Relaxed structures from a DFT study of a free-standing (111) film of 5 cation layers cut from polar orthorhombic (Pca21) HfO2; polar axis c, with 3 H2O taken up on each face and 1 × (H⁺ taken off on the positive face and H⁺ added on the negative face) per 45 Å² cell

They can include metastable forms, forms that only their symmetry keeps from distorting, and reference structures, such as a clean host or a free molecule. Many lattices were held, and may come from another functional. Learned potentials proposed many of the starting structures, and made any amorphous part.

A film (12 H, 20 Hf and 46 O atoms), relaxed in r2SCAN+rVV10:
78
Lattice="7.1084 0 0 3.5377 6.319 0 0 0 31.2" pbc="T T F"
H 3.314 5.145 7.006
H 2.314 3.395 7.527
O 3.53 4.365 7.527
H 7.804 3.278 7.609
H 5.566 4.124 7.689
O 8.638 2.819 7.839
O 6.37 4.547 8.028
H 5.19 6.023 8.193
O 1.018 0.141 8.801
O 8.705 5.781 8.989
O 3.691 2.526 9.287
Hf 3.411 4.735 9.576
Hf 1.843 1.757 9.804
O 6.876 2.455 9.841
Hf 7.128 4.592 9.909
Hf 5.203 1.28 9.955
O 3.308 0.27 10.518
O 8.984 3.736 10.63
O 5.107 4.474 10.722
O 6.48 0.003 11.046
O 1.587 1.457 11.859
O 4.643 1.98 11.854
O 7.185 4.602 12.17
Hf 3.421 0.444 12.634
Hf 5.324 3.704 12.68
Hf 8.756 3.351 12.814
Hf 7.112 0.247 12.911
O 3.347 4.442 12.943
O 6.902 2.286 13.423
O 5.396 5.736 13.578
O 5.125 0.134 13.708
O 2.808 1.991 13.982
O 8.147 4.025 14.75
O 5.111 3.411 14.797
O 7.184 0.285 15.152
Hf 6.964 2.449 15.536
Hf 5.178 5.324 15.743
Hf 8.864 5.687 15.668
Hf 3.541 2.244 15.849
O 3.334 0.126 15.877
O 3.326 4.276 16.378
O 5.395 1.421 16.523
O 1.547 2.157 16.641
O 6.375 3.996 16.894
O 4.572 6.008 17.692
O 8.671 5.429 17.767
O 3.613 2.286 18.084
Hf 3.4 4.449 18.511
Hf 1.748 1.369 18.58
Hf 5.178 1.022 18.704
O 6.871 2.118 18.802
Hf 7.088 4.227 18.756
O 6.841 6.267 19.261
O 8.917 3.416 19.435
O 5.119 4.101 19.557
O 9.922 6.006 19.891
O 1.56 1.123 20.682
O 4.525 1.688 20.659
O 7.178 4.317 21.017
Hf 3.329 0.091 21.352
Hf 5.288 3.402 21.519
Hf 8.664 2.998 21.633
O 3.285 4.052 21.701
Hf 10.573 6.27 21.776
O 6.828 2 22.211
O 5.305 5.432 22.276
O 8.568 6.172 22.529
O 2.743 1.573 22.908
H 8.435 5.326 23.07
H 3.919 2.353 23.533
H 2.228 1.176 23.618
O 8.455 3.881 23.581
O 4.809 2.828 23.663
H 5.462 2.114 23.757
H 7.686 3.619 24.093
H 4.286 5.08 24.071
O 3.486 5.626 24.091
H 9.866 4.973 24.194

A film (12 H, 20 Hf and 46 O atoms), relaxed in r2SCAN+rVV10:
78
Lattice="7.1084 0 0 3.5377 6.319 0 0 0 31.3" pbc="T T F"
H 3.332 5.144 7.017
H 2.331 3.394 7.538
O 3.548 4.364 7.538
H 7.821 3.277 7.62
H 5.583 4.124 7.7
O 8.655 2.819 7.851
O 6.388 4.546 8.04
H 5.209 6.022 8.205
O 1.037 0.139 8.812
O 8.723 5.779 9
O 3.708 2.525 9.298
Hf 3.428 4.734 9.587
Hf 1.86 1.756 9.816
O 6.894 2.454 9.852
Hf 7.146 4.591 9.92
Hf 5.221 1.278 9.966
O 3.326 0.269 10.53
O 9.002 3.735 10.642
O 5.124 4.472 10.733
O 6.498 0.001 11.058
O 1.604 1.457 11.871
O 4.663 1.978 11.865
O 7.202 4.601 12.181
Hf 3.439 0.444 12.645
Hf 5.341 3.703 12.69
Hf 8.772 3.351 12.828
Hf 7.127 0.247 12.924
O 3.364 4.441 12.956
O 6.92 2.285 13.437
O 5.414 5.735 13.589
O 5.141 0.133 13.723
O 2.827 1.99 13.992
O 5.131 3.41 14.809
O 8.159 4.027 14.765
O 7.203 0.285 15.165
Hf 6.98 2.449 15.552
Hf 8.882 5.686 15.687
Hf 5.197 5.322 15.752
O 3.349 0.126 15.894
Hf 3.564 2.244 15.856
O 3.344 4.276 16.384
O 5.413 1.417 16.537
O 1.568 2.155 16.644
O 6.384 3.997 16.919
O 4.583 6.006 17.702
O 8.687 5.42 17.783
O 3.632 2.295 18.085
Hf 3.423 4.449 18.52
Hf 1.772 1.361 18.57
Hf 5.191 1.027 18.725
O 6.896 2.114 18.81
Hf 7.085 4.23 18.79
O 6.863 6.273 19.265
O 8.941 3.4 19.462
O 5.123 4.123 19.599
O 9.904 5.999 19.911
O 1.592 1.073 20.669
O 4.488 1.719 20.664
O 7.241 4.378 21.058
Hf 3.347 0.112 21.376
Hf 8.679 2.96 21.565
Hf 5.299 3.394 21.618
O 3.209 4.126 21.848
Hf 3.52 6.256 21.771
O 6.826 2.014 21.999
O 5.315 5.427 22.264
O 8.6 6.251 22.729
O 2.684 1.581 22.881
H 5.059 0.746 23.265
H 3.384 2.062 23.363
H 8.281 4.754 23.576
O 5.08 2.904 23.665
O 8.125 3.781 23.651
H 7.177 3.645 23.834
H 1.314 0.748 23.95
O 0.395 0.426 24.079
H 4.569 3.55 24.166
H 6.995 1.225 24.283

A film (12 H, 20 Hf and 46 O atoms), relaxed in r2SCAN+rVV10:
78
Lattice="7.1084 0 0 3.5377 6.319 0 0 0 31" pbc="T T F"
H 4.232 3.993 7.018
H 6.617 5.082 7.198
H 2.273 3.383 7.302
O 3.425 4.459 7.275
H 7.774 3.205 7.449
H 0.82 0.15 7.634
O 8.638 2.744 7.601
O 6.451 4.334 7.781
O 1 0.151 8.582
O 8.696 5.781 8.771
O 3.713 2.518 9.057
Hf 3.431 4.721 9.326
Hf 1.863 1.755 9.588
Hf 5.224 1.28 9.742
O 6.884 2.472 9.654
Hf 7.143 4.594 9.696
O 3.309 0.272 10.301
O 9 3.732 10.394
O 5.11 4.497 10.495
O 10.009 6.315 10.837
O 1.593 1.458 11.642
O 4.642 1.988 11.633
O 7.198 4.606 11.956
Hf 3.429 0.447 12.418
Hf 5.331 3.709 12.458
Hf 8.764 3.352 12.597
Hf 7.117 0.248 12.691
O 3.354 4.441 12.727
O 6.908 2.288 13.203
O 5.404 5.737 13.358
O 5.131 0.141 13.494
O 2.813 1.991 13.766
O 8.156 4.026 14.532
O 5.118 3.413 14.576
O 7.192 0.286 14.933
Hf 6.972 2.451 15.317
Hf 5.185 5.325 15.525
Hf 8.872 5.689 15.451
Hf 3.548 2.245 15.631
O 3.341 0.127 15.66
O 3.334 4.277 16.161
O 5.402 1.423 16.305
O 1.554 2.158 16.423
O 6.382 3.997 16.675
O 8.678 5.431 17.549
O 4.579 6.01 17.475
O 3.62 2.287 17.866
Hf 3.406 4.45 18.294
Hf 1.754 1.37 18.363
Hf 5.184 1.023 18.487
Hf 7.094 4.228 18.539
O 6.877 2.12 18.586
O 6.847 6.268 19.044
O 8.922 3.418 19.217
O 5.125 4.103 19.341
O 9.928 6.007 19.675
O 4.53 1.689 20.443
O 1.566 1.124 20.466
O 7.184 4.318 20.8
Hf 3.334 0.092 21.136
Hf 5.293 3.403 21.303
Hf 8.669 2.999 21.417
O 3.291 4.053 21.485
Hf 10.578 6.271 21.56
O 6.833 2 21.994
O 5.31 5.433 22.059
O 8.574 6.172 22.313
O 2.748 1.574 22.692
H 8.441 5.326 22.854
H 3.924 2.355 23.316
H 2.234 1.179 23.403
O 4.814 2.83 23.447
O 8.459 3.882 23.366
H 5.466 2.115 23.543
H 7.688 3.621 23.876
H 4.293 5.082 23.857
O 3.494 5.63 23.879
H 9.873 4.978 23.982
